Relaxed point defects in Sr3GeN3 (R-3)

Each is one defect in a periodic cell, named by the atoms that it adds and removes. Nearby atoms may have rearranged, and its site needn't be the most stable one. Unless it was free, the lattice is the bulk crystal's, which may come from another functional.

One N vacancy (Ge12N35Sr36, net moment 1 μB), relaxed in r2SCAN:
83
Lattice="0 11.1738 3.2677 -9.6768 5.5869 -3.2677 -29.0305 11.1738 3.2677" pbc="T T T"
Sr -16.905 8.796 -1.653
Sr -12.987 10.275 -1.661
Sr -7.23 5.178 -1.58
Sr -10.548 7.96 -1.596
Ge -4.843 2.811 -0.4
Ge -9.692 11.195 -0.355
N -11.461 5.962 -0.251
N -8.493 6.989 -0.254
Ge -19.359 11.208 -0.298
N -16.321 14.322 -0.251
N -32.686 15.354 -0.277
N -13.335 15.365 -0.258
N -23.533 12.263 -0.188
N -13.931 12.271 -0.25
N -25.97 14.314 -0.186
N -22.969 15.366 -0.183
N -3.043 2.463 0.198
N -5.445 4.541 0.203
N -29.625 12.899 0.222
N -20.558 9.802 0.286
N -10.875 9.818 0.269
N -7.903 10.837 0.255
N -17.555 10.858 0.296
N -10.284 12.913 0.259
Ge -9.68 5.615 0.365
Ge -24.173 13.98 0.424
Ge -14.517 13.99 0.355
Sr -12.25 8.054 1.525
Sr -8.8 8.867 1.541
Sr -18.478 8.82 1.584
Sr -21.869 11.547 1.649
Sr -12.147 11.638 1.597
Sr -27.443 13.099 1.581
Sr -17.602 13.096 1.649
Sr -8.086 13.122 1.595
Sr -33.017 17.2 1.608
Sr -23.357 17.272 1.591
Sr -13.669 17.305 1.606
Sr -36.337 19.983 1.577
Sr -26.671 20.022 1.592
Sr -32.291 21.488 1.618
Sr -22.568 21.502 1.589
Sr -16.03 6.523 1.661
Sr -6.452 6.458 1.698
Sr -2.384 7.954 1.69
Sr -15.346 10.627 1.653
Sr -25.09 10.738 1.682
Sr -5.704 10.744 1.684
Sr -30.631 14.848 1.681
Sr -11.292 14.88 1.683
Sr -26.56 16.345 1.69
Sr -16.885 16.363 1.673
Sr -29.902 19.112 1.699
Sr -20.199 19.142 1.691
Sr -21.053 14.922 1.761
Ge -24.193 13.974 2.938
Ge -14.514 13.997 2.912
N -18.778 15.022 2.949
Ge -29.028 22.345 2.905
N -28.435 15.049 3.015
N -9.086 15.069 3.024
N -30.821 17.107 3.014
N -21.154 17.101 3.019
N -27.843 18.148 3.017
N -18.175 18.133 3.012
N -33.279 23.434 3.004
N -35.665 25.492 3.001
N -25.382 12.597 3.533
N -15.715 12.61 3.503
N -6.046 12.603 3.467
N -12.726 13.65 3.527
N -24.791 15.694 3.542
N -15.113 15.701 3.542
N -30.224 20.977 3.523
N -27.243 22.012 3.507
N -22.403 13.634 3.55
Ge -29.039 16.769 3.623
Ge -19.355 16.754 3.612
Ge -33.878 25.152 3.61
Sr -21.731 19.122 4.947
Sr -28.175 20.008 4.855
Sr -31.501 22.781 4.856
Sr -25.809 17.638 4.958
